Relaxed structures from a DFT study of the reaction O-H* + GaMe3 → O-GaMe2* + CH4 (first ligand exchange) on hydroxylated wurtzite ZnO(0001), with 5.6 bridging OH per nm²

They can include metastable forms and reference structures, such as a clean host or a free molecule. Learned potentials proposed many of the starting structures, and made any amorphous part.

A slab (C3GaH21O54Zn48), relaxed in r2SCAN+rVV10 with the first 54 atoms held:
127
Lattice="11.174 0 0 -5.587 9.677 0 0 0 27.5" pbc="T T F"
H 0.863 1.576 6
H 6.45 1.576 6
H 0.863 4.802 6
H 6.45 4.801 6
H 0.863 8.027 6
H 6.45 8.027 6
O 0.86 1.577 6.964
O 6.447 1.577 6.964
O 3.672 3.197 6.997
O 9.259 3.197 6.997
O 0.86 4.803 6.964
O 6.447 4.803 6.964
O -1.915 6.423 6.997
O 3.672 6.423 6.997
O 0.86 8.028 6.964
O 6.447 8.029 6.964
O -1.915 9.648 6.997
O 3.672 9.649 6.997
Zn 4.475 1.585 7.592
Zn 10.062 1.585 7.592
Zn 1.898 3.19 7.625
Zn 7.486 3.19 7.625
Zn -1.112 4.81 7.592
Zn 4.475 4.81 7.592
Zn -3.689 6.416 7.625
Zn 1.899 6.416 7.625
Zn -1.112 8.036 7.592
Zn 4.475 8.036 7.592
Zn -3.689 9.642 7.625
Zn 1.898 9.642 7.625
O 4.606 1.587 9.586
O 10.193 1.587 9.586
O 1.751 3.179 9.559
O 7.339 3.179 9.559
O -0.981 4.812 9.586
O 4.606 4.812 9.586
O 1.752 6.405 9.559
O 7.339 6.405 9.559
O -0.981 8.038 9.586
O 4.606 8.038 9.586
O -3.836 9.63 9.559
O 1.751 9.63 9.559
Zn 3.638 3.2 10.166
Zn 9.225 3.2 10.166
Zn -1.949 6.425 10.166
Zn 3.638 6.425 10.166
Zn -1.949 9.651 10.166
Zn 3.638 9.651 10.166
Zn 0.864 1.565 10.272
Zn 6.451 1.565 10.272
Zn 0.864 4.791 10.272
Zn 6.451 4.79 10.272
Zn 0.864 8.016 10.272
Zn 6.451 8.016 10.272
O 3.585 3.176 12.12
O 9.192 3.217 12.144
O 3.583 6.409 12.118
O -2.001 9.622 12.141
O 3.597 9.642 12.109
O 0.893 1.554 12.217
O 6.472 1.616 12.221
O 0.886 4.805 12.249
O 6.451 4.787 12.224
O -1.992 6.381 12.161
O 6.472 8.039 12.22
O 0.871 8.06 12.232
Zn 4.558 1.569 12.685
Zn 10.151 1.581 12.666
Zn 4.539 4.792 12.697
Zn -1.041 8.013 12.704
Zn 4.556 8.024 12.672
Zn -1.006 4.788 12.793
Zn 7.387 0.011 12.897
Zn 1.786 3.161 12.929
Zn 1.786 6.444 12.918
Zn 7.33 6.409 12.906
Zn 7.388 3.208 12.977
Zn -3.807 9.636 12.983
O 4.538 1.532 14.609
O 10.139 1.543 14.573
O 4.461 4.771 14.618
O 4.508 7.991 14.583
O -1.044 7.938 14.661
O -0.947 4.795 14.783
O 7.426 0.088 14.885
O 1.789 3.113 14.918
O 7.297 6.404 14.899
O 1.773 6.548 14.926
O 7.432 3.243 14.975
O -3.787 9.617 14.992
Zn -1.998 6.351 15.207
Zn 3.692 3.136 15.34
Zn -1.871 9.604 15.337
Zn 3.734 9.618 15.307
Zn 9.346 3.128 15.414
Zn 3.695 6.404 15.355
Zn 0.765 8.2 15.41
Zn 0.916 4.828 15.474
Zn 0.664 1.546 15.586
Zn 6.281 1.635 15.56
Zn 6.214 4.791 15.584
Zn 6.225 8.005 15.588
O -0.251 9.586 16.643
O 5.283 3.147 16.679
O 5.263 6.359 16.697
O 5.223 9.497 16.719
O -0.499 2.765 16.906
H -1.298 7.312 17.01
H 2.232 7.853 17.229
H -1.544 5.521 17.295
O 1.257 4.802 17.396
H -0.825 2.14 17.561
H 5.162 3.131 17.632
H 0.734 3.999 17.585
H 5.099 6.32 17.643
H 5.028 9.294 17.639
H -0.278 9.423 17.59
C -1.295 6.495 17.743
C 1.939 7.662 18.272
Ga 0.564 6.224 18.537
H -2.068 6.722 18.481
H 1.663 8.627 18.707
H 2.851 7.33 18.781
H -0.174 4.573 20.374
C 0.482 5.447 20.352
H 1.471 5.132 20.693
H 0.094 6.164 21.081

A slab (C3GaH21O54Zn48), relaxed in r2SCAN+rVV10 with the first 54 atoms held:
127
Lattice="11.174 0 0 -5.587 9.677 0 0 0 27.5" pbc="T T F"
H 0.863 1.576 6
H 6.45 1.576 6
H 0.863 4.802 6
H 6.45 4.801 6
H 0.863 8.027 6
H 6.45 8.027 6
O 0.86 1.577 6.964
O 6.447 1.577 6.964
O 3.672 3.197 6.997
O 9.259 3.197 6.997
O 0.86 4.803 6.964
O 6.447 4.803 6.964
O -1.915 6.423 6.997
O 3.672 6.423 6.997
O 0.86 8.028 6.964
O 6.447 8.029 6.964
O -1.915 9.648 6.997
O 3.672 9.649 6.997
Zn 4.475 1.585 7.592
Zn 10.062 1.585 7.592
Zn 1.898 3.19 7.625
Zn 7.486 3.19 7.625
Zn -1.112 4.81 7.592
Zn 4.475 4.81 7.592
Zn -3.689 6.416 7.625
Zn 1.899 6.416 7.625
Zn -1.112 8.036 7.592
Zn 4.475 8.036 7.592
Zn -3.689 9.642 7.625
Zn 1.898 9.642 7.625
O 4.606 1.587 9.586
O 10.193 1.587 9.586
O 1.751 3.179 9.559
O 7.339 3.179 9.559
O -0.981 4.812 9.586
O 4.606 4.812 9.586
O 1.752 6.405 9.559
O 7.339 6.405 9.559
O -0.981 8.038 9.586
O 4.606 8.038 9.586
O -3.836 9.63 9.559
O 1.751 9.63 9.559
Zn 3.638 3.2 10.166
Zn 9.225 3.2 10.166
Zn -1.949 6.425 10.166
Zn 3.638 6.425 10.166
Zn -1.949 9.651 10.166
Zn 3.638 9.651 10.166
Zn 0.864 1.565 10.272
Zn 6.451 1.565 10.272
Zn 0.864 4.791 10.272
Zn 6.451 4.79 10.272
Zn 0.864 8.016 10.272
Zn 6.451 8.016 10.272
O 3.583 3.179 12.126
O 9.181 3.201 12.13
O -1.975 6.427 12.12
O 3.608 6.4 12.128
O -2.02 9.636 12.116
O 3.565 9.637 12.141
O 0.867 1.585 12.226
O 6.482 1.578 12.246
O 0.889 4.784 12.224
O 6.474 4.819 12.233
O 0.896 8.023 12.24
O 6.452 8.041 12.218
Zn 4.546 1.561 12.676
Zn 10.134 1.574 12.694
Zn -1.019 4.813 12.698
Zn 4.554 4.779 12.699
Zn -1.028 8.049 12.695
Zn 4.548 8.029 12.705
Zn 7.381 3.21 12.924
Zn 1.798 6.389 12.92
Zn 7.393 6.453 12.906
Zn -3.823 9.65 12.947
Zn 1.785 3.177 12.972
Zn 1.771 9.634 12.977
O 4.543 1.502 14.59
O 10.05 1.568 14.62
O 4.563 4.71 14.637
O -1.042 4.831 14.625
O 4.495 8.004 14.633
O -1.028 8.079 14.617
O 1.844 6.349 14.911
O -3.733 6.499 14.888
O -3.862 9.655 14.924
O 1.808 3.163 14.966
O 7.388 3.271 14.964
O 1.724 9.635 15.06
Zn -1.857 3.217 15.326
Zn 3.739 6.348 15.319
Zn -1.832 6.463 15.342
Zn 6.3 1.66 15.432
Zn 3.717 3.102 15.367
Zn 6.352 4.927 15.404
Zn -1.969 9.621 15.37
Zn 3.682 9.62 15.361
Zn 0.723 7.929 15.48
Zn 0.637 1.569 15.583
Zn 0.7 4.778 15.591
Zn 6.253 8.04 15.594
O 5.338 6.306 16.643
O -0.293 3.187 16.689
O -0.206 6.476 16.659
O 5.227 9.637 16.707
O 5.107 2.678 16.809
O -1.02 9.654 17.094
H 4.714 0.93 17.257
H -0.39 3.171 17.645
H 5.307 3.175 17.607
H 5.363 6.362 17.603
H -0.301 6.652 17.603
H -2.896 6.896 17.618
H -3.831 8.417 17.57
H 5.139 9.622 17.664
C -3.191 7.78 18.197
Ga -1.662 8.912 18.82
H -3.811 7.426 19.027
H 0.821 8.149 18.966
H 2.629 1.455 19.113
H -0.198 6.867 19.642
C -0.076 7.953 19.563
C 3.343 0.902 19.732
H 4.187 1.567 19.935
H 0.134 8.309 20.576
H 2.857 0.697 20.69

A slab (C3GaH21O54Zn48), relaxed in r2SCAN+rVV10 with the first 54 atoms held:
127
Lattice="11.174 0 0 -5.587 9.677 0 0 0 27.5" pbc="T T F"
H 0.863 1.576 6
H 6.45 1.576 6
H 0.863 4.802 6
H 6.45 4.801 6
H 0.863 8.027 6
H 6.45 8.027 6
O 0.86 1.577 6.964
O 6.447 1.577 6.964
O 3.672 3.197 6.997
O 9.259 3.197 6.997
O 0.86 4.803 6.964
O 6.447 4.803 6.964
O -1.915 6.423 6.997
O 3.672 6.423 6.997
O 0.86 8.028 6.964
O 6.447 8.029 6.964
O -1.915 9.648 6.997
O 3.672 9.649 6.997
Zn 4.475 1.585 7.592
Zn 10.062 1.585 7.592
Zn 1.898 3.19 7.625
Zn 7.486 3.19 7.625
Zn -1.112 4.81 7.592
Zn 4.475 4.81 7.592
Zn -3.689 6.416 7.625
Zn 1.899 6.416 7.625
Zn -1.112 8.036 7.592
Zn 4.475 8.036 7.592
Zn -3.689 9.642 7.625
Zn 1.898 9.642 7.625
O 4.606 1.587 9.586
O 10.193 1.587 9.586
O 1.751 3.179 9.559
O 7.339 3.179 9.559
O -0.981 4.812 9.586
O 4.606 4.812 9.586
O 1.752 6.405 9.559
O 7.339 6.405 9.559
O -0.981 8.038 9.586
O 4.606 8.038 9.586
O -3.836 9.63 9.559
O 1.751 9.63 9.559
Zn 3.638 3.2 10.166
Zn 9.225 3.2 10.166
Zn -1.949 6.425 10.166
Zn 3.638 6.425 10.166
Zn -1.949 9.651 10.166
Zn 3.638 9.651 10.166
Zn 0.864 1.565 10.272
Zn 6.451 1.565 10.272
Zn 0.864 4.791 10.272
Zn 6.451 4.79 10.272
Zn 0.864 8.016 10.272
Zn 6.451 8.016 10.272
O 3.576 3.178 12.126
O 9.179 3.204 12.133
O 3.599 6.418 12.122
O -1.995 9.634 12.133
O 3.576 9.66 12.125
O 0.89 1.572 12.23
O 6.476 1.577 12.23
O 0.897 4.794 12.229
O 6.451 4.768 12.215
O -2 6.419 12.165
O 0.897 8.032 12.229
O 6.452 8.059 12.214
Zn 4.562 1.579 12.691
Zn 10.149 1.582 12.69
Zn -1.001 4.785 12.693
Zn 4.537 4.79 12.691
Zn 4.537 8.047 12.689
Zn -1.001 8.053 12.693
Zn 1.796 6.413 12.948
Zn 7.286 6.413 12.853
Zn 1.785 3.178 12.974
Zn 7.377 3.18 12.969
Zn -3.798 9.646 12.97
Zn 1.785 9.649 12.974
O 4.546 1.553 14.613
O 10.135 1.607 14.611
O 4.518 4.778 14.612
O 4.518 8.058 14.61
O -1.005 4.845 14.657
O -1.006 7.991 14.658
Zn -2.012 6.418 14.908
O 1.837 6.415 14.919
O 7.284 6.414 14.856
O 1.804 3.17 14.976
O 7.417 3.21 14.962
O -3.758 9.619 14.964
O 1.804 9.66 14.975
Zn 9.309 -0.001 15.34
Zn 3.722 3.16 15.343
Zn 3.744 6.418 15.308
Zn -1.854 3.21 15.357
Zn -1.854 9.626 15.358
Zn 0.689 1.579 15.592
Zn 6.277 1.576 15.592
Zn 0.75 4.811 15.613
Zn 6.249 4.783 15.575
Zn 0.75 8.021 15.613
Zn 6.248 8.049 15.576
O 10.913 0.01 16.685
O 5.332 3.15 16.684
O -0.323 3.235 16.715
O 5.348 6.421 16.674
O -0.321 9.603 16.715
O 0.3 6.421 17.013
H 3.269 4.794 17.312
H 3.176 8.069 17.277
H -0.567 6.423 17.433
H 5.15 3.172 17.628
H 5.137 6.428 17.612
H 5.142 9.666 17.628
H -0.431 3.253 17.67
H -0.426 9.588 17.67
H 1.985 3.853 18.09
C 2.637 4.725 18.205
C 2.636 8.086 18.231
H 1.994 8.973 18.235
Ga 1.61 6.403 18.551
H 3.312 4.517 19.043
H 3.394 8.227 19.01
H -0.335 5.536 20.025
C 0.36 6.379 20.087
H -0.234 7.296 20.146
H 0.893 6.281 21.036

A slab (C3GaH21O54Zn48), relaxed in r2SCAN+rVV10 with the first 54 atoms held:
127
Lattice="11.174 0 0 -5.587 9.677 0 0 0 27.5" pbc="T T F"
H 0.863 1.576 6
H 6.45 1.576 6
H 0.863 4.802 6
H 6.45 4.802 6
H 0.863 8.027 6
H 6.45 8.027 6
O 0.86 1.577 6.964
O 6.447 1.577 6.964
O 3.672 3.197 6.997
O 9.259 3.197 6.997
O 0.86 4.803 6.964
O 6.447 4.803 6.964
O -1.915 6.423 6.997
O 3.672 6.423 6.997
O 0.86 8.028 6.964
O 6.447 8.029 6.964
O -1.915 9.648 6.997
O 3.672 9.648 6.997
Zn 4.475 1.585 7.592
Zn 10.062 1.585 7.592
Zn 1.898 3.19 7.626
Zn 7.486 3.19 7.626
Zn -1.112 4.81 7.592
Zn 4.475 4.81 7.592
Zn -3.688 6.416 7.626
Zn 1.898 6.416 7.626
Zn -1.112 8.036 7.592
Zn 4.475 8.036 7.592
Zn -3.688 9.642 7.626
Zn 1.898 9.642 7.626
O 4.606 1.587 9.586
O 10.193 1.587 9.586
O 1.752 3.179 9.559
O 7.339 3.179 9.559
O -0.981 4.812 9.586
O 4.606 4.812 9.586
O 1.752 6.405 9.559
O 7.339 6.405 9.559
O -0.981 8.038 9.586
O 4.606 8.038 9.586
O -3.836 9.63 9.559
O 1.752 9.63 9.559
Zn 3.638 3.2 10.166
Zn 9.225 3.2 10.166
Zn -1.949 6.425 10.166
Zn 3.638 6.425 10.166
Zn -1.949 9.651 10.166
Zn 3.638 9.651 10.166
Zn 0.864 1.565 10.272
Zn 6.451 1.565 10.272
Zn 0.864 4.791 10.272
Zn 6.451 4.79 10.272
Zn 0.864 8.016 10.272
Zn 6.451 8.016 10.272
O 3.583 3.179 12.126
O 9.179 3.2 12.13
O -1.975 6.427 12.119
O 3.61 6.4 12.128
O -2.02 9.636 12.115
O 3.566 9.637 12.142
O 0.867 1.584 12.226
O 6.482 1.578 12.246
O 0.891 4.783 12.223
O 6.474 4.818 12.234
O 0.897 8.024 12.239
O 6.452 8.042 12.217
Zn 4.546 1.561 12.677
Zn 10.134 1.574 12.695
Zn -1.018 4.812 12.693
Zn 4.554 4.778 12.7
Zn -1.027 8.05 12.693
Zn 4.549 8.029 12.707
Zn 7.381 3.209 12.927
Zn 1.8 6.389 12.918
Zn 7.393 6.453 12.903
Zn -3.822 9.65 12.948
Zn 1.785 3.176 12.972
Zn 1.772 9.635 12.978
O 4.543 1.499 14.59
O 10.052 1.571 14.621
O 4.563 4.707 14.639
O -1.043 4.83 14.618
O 4.497 8.005 14.635
O -1.025 8.08 14.615
O 1.848 6.349 14.908
O -3.732 6.501 14.886
O -3.86 9.655 14.925
O 1.806 3.16 14.967
O 7.386 3.27 14.968
O 1.726 9.636 15.061
Zn -1.856 3.22 15.327
Zn 3.742 6.347 15.32
Zn -1.829 6.462 15.336
Zn 6.296 1.659 15.439
Zn 3.716 3.098 15.367
Zn 6.355 4.93 15.4
Zn -1.968 9.618 15.373
Zn 3.683 9.622 15.359
Zn 0.726 7.928 15.476
Zn 0.637 1.569 15.586
Zn 0.699 4.778 15.586
Zn 6.257 8.043 15.594
O 5.34 6.306 16.643
O -0.204 6.47 16.65
O -0.299 3.198 16.691
O 5.233 9.643 16.706
O 5.093 2.662 16.818
O -1.026 9.649 17.1
H 4.703 0.926 17.267
H -2.905 6.929 17.536
H -0.401 3.213 17.647
H 5.303 3.18 17.6
H 5.361 6.358 17.603
H -0.303 6.64 17.595
H -3.879 8.419 17.647
H 5.146 9.642 17.663
C -3.19 7.761 18.193
Ga -1.651 8.879 18.819
H 0.831 8.107 18.928
H -3.757 7.325 19.023
H 2.63 1.404 19.189
C -0.058 7.909 19.537
H -0.179 6.823 19.619
C 3.372 0.85 19.773
H 4.216 1.522 19.956
H 0.166 8.265 20.546
H 2.923 0.626 20.745

A slab (C2GaH17O54Zn48), relaxed in r2SCAN+rVV10 with the first 54 atoms held:
122
Lattice="11.174 0 0 -5.587 9.677 0 0 0 27.5" pbc="T T F"
H 0.863 1.576 6
H 6.45 1.576 6
H 0.863 4.802 6
H 6.45 4.801 6
H 0.863 8.027 6
H 6.45 8.027 6
O 0.86 1.577 6.964
O 6.447 1.577 6.964
O 3.672 3.197 6.997
O 9.259 3.197 6.997
O 0.86 4.803 6.964
O 6.447 4.803 6.964
O -1.915 6.423 6.997
O 3.672 6.423 6.997
O 0.86 8.028 6.964
O 6.447 8.029 6.964
O -1.915 9.648 6.997
O 3.672 9.649 6.997
Zn 4.475 1.585 7.592
Zn 10.062 1.585 7.592
Zn 1.898 3.19 7.625
Zn 7.486 3.19 7.625
Zn -1.112 4.81 7.592
Zn 4.475 4.81 7.592
Zn -3.689 6.416 7.625
Zn 1.899 6.416 7.625
Zn -1.112 8.036 7.592
Zn 4.475 8.036 7.592
Zn -3.689 9.642 7.625
Zn 1.898 9.642 7.625
O 4.606 1.587 9.586
O 10.193 1.587 9.586
O 1.751 3.179 9.559
O 7.339 3.179 9.559
O -0.981 4.812 9.586
O 4.606 4.812 9.586
O 1.752 6.405 9.559
O 7.339 6.405 9.559
O -0.981 8.038 9.586
O 4.606 8.038 9.586
O -3.836 9.63 9.559
O 1.751 9.63 9.559
Zn 3.638 3.2 10.166
Zn 9.225 3.2 10.166
Zn -1.949 6.425 10.166
Zn 3.638 6.425 10.166
Zn -1.949 9.651 10.166
Zn 3.638 9.651 10.166
Zn 0.864 1.565 10.272
Zn 6.451 1.565 10.272
Zn 0.864 4.791 10.272
Zn 6.451 4.79 10.272
Zn 0.864 8.016 10.272
Zn 6.451 8.016 10.272
O 3.602 3.182 12.122
O 9.181 3.217 12.144
O -2.022 6.41 12.116
O 3.565 6.417 12.143
O -1.991 9.631 12.119
O 3.615 9.662 12.125
O 0.894 1.549 12.224
O 6.48 1.598 12.219
O 6.451 4.78 12.224
O 0.907 8.035 12.237
O 6.455 8.034 12.222
O 0.874 4.799 12.258
Zn 4.568 1.562 12.688
Zn 10.157 1.604 12.692
Zn -1.049 4.833 12.739
Zn 4.547 4.805 12.7
Zn -1.03 8.013 12.661
Zn 4.548 8.029 12.696
Zn 7.394 0.001 12.905
Zn 1.799 3.158 12.9
Zn 7.337 6.406 12.916
Zn 7.374 3.195 12.985
Zn 1.769 6.416 12.975
Zn -3.783 9.618 12.961
O 4.55 1.516 14.605
O 10.169 1.653 14.624
O 4.469 4.793 14.63
O -1.01 7.931 14.57
O 4.485 8.033 14.626
O -1.059 4.91 14.69
O 7.458 0.063 14.898
O 1.834 3.11 14.903
O 7.263 6.395 14.884
O 7.403 3.208 14.986
O -3.738 9.586 14.954
O 1.723 6.416 15.062
Zn 9.351 0.025 15.307
Zn 3.742 3.125 15.305
Zn -1.857 3.247 15.354
Zn 0.747 4.685 15.414
Zn 3.691 6.418 15.362
Zn -2.019 6.473 15.354
Zn 0.751 8.181 15.404
Zn -1.816 9.555 15.367
Zn 0.74 1.526 15.549
Zn 6.253 1.543 15.622
Zn 6.229 4.785 15.564
Zn 6.25 8.014 15.557
O 10.921 0 16.675
O 5.287 3.12 16.693
O -0.228 3.323 16.69
O 5.265 6.405 16.719
O -0.258 9.45 16.663
O -1.912 7.068 17.25
H 10.81 0.033 17.629
H 5.139 3.049 17.64
H -0.318 3.477 17.635
H 5.102 6.4 17.667
H 1.24 6.736 17.714
H -2.736 6.959 17.733
Ga -0.706 8.382 18.139
C 0.887 7.296 18.59
H 2.846 0.095 18.811
H 1.715 7.923 18.933
H 0.67 6.567 19.373
C -1.916 9.326 19.374
H 4.187 0.456 19.9
H -2.342 8.662 20.13

A slab (C2GaH17O54Zn48), relaxed in r2SCAN+rVV10 with the first 54 atoms held:
122
Lattice="11.174 0 0 -5.587 9.677 0 0 0 27.5" pbc="T T F"
H 0.863 1.576 6
H 6.45 1.576 6
H 0.863 4.802 6
H 6.45 4.801 6
H 0.863 8.027 6
H 6.45 8.027 6
O 0.86 1.577 6.964
O 6.447 1.577 6.964
O 3.672 3.197 6.997
O 9.259 3.197 6.997
O 0.86 4.803 6.964
O 6.447 4.803 6.964
O -1.915 6.423 6.997
O 3.672 6.423 6.997
O 0.86 8.028 6.964
O 6.447 8.029 6.964
O -1.915 9.648 6.997
O 3.672 9.649 6.997
Zn 4.475 1.585 7.592
Zn 10.062 1.585 7.592
Zn 1.898 3.19 7.625
Zn 7.486 3.19 7.625
Zn -1.112 4.81 7.592
Zn 4.475 4.81 7.592
Zn -3.689 6.416 7.625
Zn 1.899 6.416 7.625
Zn -1.112 8.036 7.592
Zn 4.475 8.036 7.592
Zn -3.689 9.642 7.625
Zn 1.898 9.642 7.625
O 4.606 1.587 9.586
O 10.193 1.587 9.586
O 1.751 3.179 9.559
O 7.339 3.179 9.559
O -0.981 4.812 9.586
O 4.606 4.812 9.586
O 1.752 6.405 9.559
O 7.339 6.405 9.559
O -0.981 8.038 9.586
O 4.606 8.038 9.586
O -3.836 9.63 9.559
O 1.751 9.63 9.559
Zn 3.638 3.2 10.166
Zn 9.225 3.2 10.166
Zn -1.949 6.425 10.166
Zn 3.638 6.425 10.166
Zn -1.949 9.651 10.166
Zn 3.638 9.651 10.166
Zn 0.864 1.565 10.272
Zn 6.451 1.565 10.272
Zn 0.864 4.791 10.272
Zn 6.451 4.79 10.272
Zn 0.864 8.016 10.272
Zn 6.451 8.016 10.272
O 3.562 3.193 12.143
O 9.155 3.181 12.116
O -1.996 6.413 12.119
O 3.609 6.431 12.124
O -1.986 9.639 12.122
O 3.587 9.661 12.14
O 6.455 1.562 12.229
O 0.9 4.808 12.236
O 6.459 4.801 12.224
O 0.893 8.047 12.219
O 6.477 8.005 12.224
O 0.881 1.575 12.255
Zn 4.549 1.584 12.699
Zn 10.13 1.597 12.72
Zn -1.036 4.791 12.657
Zn 4.551 4.804 12.693
Zn -1.018 8.019 12.682
Zn 4.564 8.05 12.689
Zn 7.349 3.182 12.935
Zn 1.802 6.446 12.915
Zn -3.788 9.61 12.905
Zn 1.766 3.195 12.977
Zn 7.384 6.394 12.958
Zn 1.781 9.646 12.984
O 4.478 1.58 14.629
O -1.038 4.727 14.565
O 4.493 4.807 14.622
O -1.033 7.991 14.6
O 4.57 8.09 14.62
O 10.128 1.647 14.665
O 7.307 3.176 14.913
O 7.426 6.369 14.949
O 1.858 6.497 14.904
O -3.753 9.568 14.912
O 1.806 9.659 14.987
O 1.718 3.197 15.072
Zn 9.307 0.005 15.341
Zn -1.82 6.362 15.336
Zn 3.749 6.464 15.312
Zn -1.844 9.593 15.31
Zn 0.747 1.467 15.416
Zn 3.685 3.199 15.356
Zn 9.199 3.225 15.355
Zn 0.717 4.936 15.44
Zn 6.315 7.98 15.544
Zn 6.235 1.571 15.574
Zn 6.252 4.788 15.567
Zn 0.666 7.991 15.628
O 10.926 0.102 16.699
O 5.263 3.186 16.706
O -0.261 6.237 16.664
O 5.317 6.454 16.672
O -0.303 9.582 16.698
O -1.272 3.565 17.19
H 5.248 6.456 17.631
H -0.447 9.527 17.646
H 10.888 0.089 17.659
H -1.153 2.792 17.749
H 5.167 3.2 17.662
H -3.328 6.079 17.705
Ga -0.911 5.283 18.141
C -2.701 5.989 18.599
H 1.386 4.404 18.851
H -2.633 6.982 19.053
H 7.949 5.335 19.301
C 0.526 4.802 19.399
H 0.868 5.671 19.965
H 0.209 4.044 20.119

A slab (C2GaH17O54Zn48), relaxed in r2SCAN+rVV10 with the first 54 atoms held:
122
Lattice="11.174 0 0 -5.587 9.677 0 0 0 27.5" pbc="T T F"
H 0.863 1.576 6
H 6.45 1.576 6
H 0.863 4.802 6
H 6.45 4.801 6
H 0.863 8.027 6
H 6.45 8.027 6
O 0.86 1.577 6.964
O 6.447 1.577 6.964
O 3.672 3.197 6.997
O 9.259 3.197 6.997
O 0.86 4.803 6.964
O 6.447 4.803 6.964
O -1.915 6.423 6.997
O 3.672 6.423 6.997
O 0.86 8.028 6.964
O 6.447 8.029 6.964
O -1.915 9.648 6.997
O 3.672 9.649 6.997
Zn 4.475 1.585 7.592
Zn 10.062 1.585 7.592
Zn 1.898 3.19 7.625
Zn 7.486 3.19 7.625
Zn -1.112 4.81 7.592
Zn 4.475 4.81 7.592
Zn -3.689 6.416 7.625
Zn 1.899 6.416 7.625
Zn -1.112 8.036 7.592
Zn 4.475 8.036 7.592
Zn -3.689 9.642 7.625
Zn 1.898 9.642 7.625
O 4.606 1.587 9.586
O 10.193 1.587 9.586
O 1.751 3.179 9.559
O 7.339 3.179 9.559
O -0.981 4.812 9.586
O 4.606 4.812 9.586
O 1.752 6.405 9.559
O 7.339 6.405 9.559
O -0.981 8.038 9.586
O 4.606 8.038 9.586
O -3.836 9.63 9.559
O 1.751 9.63 9.559
Zn 3.638 3.2 10.166
Zn 9.225 3.2 10.166
Zn -1.949 6.425 10.166
Zn 3.638 6.425 10.166
Zn -1.949 9.651 10.166
Zn 3.638 9.651 10.166
Zn 0.864 1.565 10.272
Zn 6.451 1.565 10.272
Zn 0.864 4.791 10.272
Zn 6.451 4.79 10.272
Zn 0.864 8.016 10.272
Zn 6.451 8.016 10.272
O 3.601 3.187 12.123
O 9.173 3.209 12.14
O -2.018 6.407 12.116
O 3.562 6.419 12.143
O -1.997 9.639 12.118
O 3.609 9.658 12.124
O 0.89 1.554 12.224
O 6.48 1.595 12.219
O 6.455 4.787 12.229
O 0.9 8.034 12.237
O 6.459 8.027 12.224
O 0.881 4.801 12.255
Zn 4.569 1.567 12.682
Zn 10.151 1.599 12.69
Zn -1.044 4.821 12.718
Zn 4.549 4.809 12.699
Zn -1.036 8.017 12.655
Zn 4.55 8.03 12.693
Zn 1.799 3.159 12.906
Zn 7.348 6.408 12.933
Zn 1.802 9.673 12.916
Zn 7.368 3.194 12.986
Zn 1.767 6.421 12.976
Zn -3.79 9.62 12.959
O 4.553 1.539 14.6
O 10.157 1.639 14.621
O 4.477 4.806 14.628
O -1.04 7.954 14.564
O 4.492 8.033 14.621
O -1.046 4.87 14.663
O 7.444 0.046 14.904
O 1.833 3.119 14.913
O 7.304 6.403 14.912
O -3.749 9.597 14.95
O 7.392 3.207 14.988
O 1.718 6.424 15.073
Zn 9.335 0.014 15.312
Zn 3.742 3.142 15.308
Zn 9.306 3.23 15.343
Zn -1.977 6.449 15.347
Zn -1.821 9.588 15.338
Zn 0.745 4.696 15.416
Zn 3.685 6.426 15.356
Zn 0.716 8.161 15.439
Zn 0.726 1.532 15.546
Zn 6.251 1.538 15.632
Zn 6.235 4.797 15.572
Zn 6.251 8.016 15.565
O 10.902 0.003 16.673
O 5.282 3.13 16.697
O -0.249 3.328 16.702
O 5.26 6.412 16.707
O -0.259 9.46 16.666
O -1.261 6.778 17.178
H 10.833 0.001 17.631
H 5.132 3.076 17.644
H -0.283 3.314 17.662
H -1.148 6.005 17.737
H 5.157 6.428 17.662
H -3.35 9.192 17.717
Ga -0.904 8.491 18.136
C -2.694 9.201 18.595
H 1.371 7.548 18.835
H 2.953 0.558 18.947
C 0.533 7.985 19.386
H -3.181 8.609 19.374
H 0.911 8.851 19.935
H 0.198 7.25 20.123
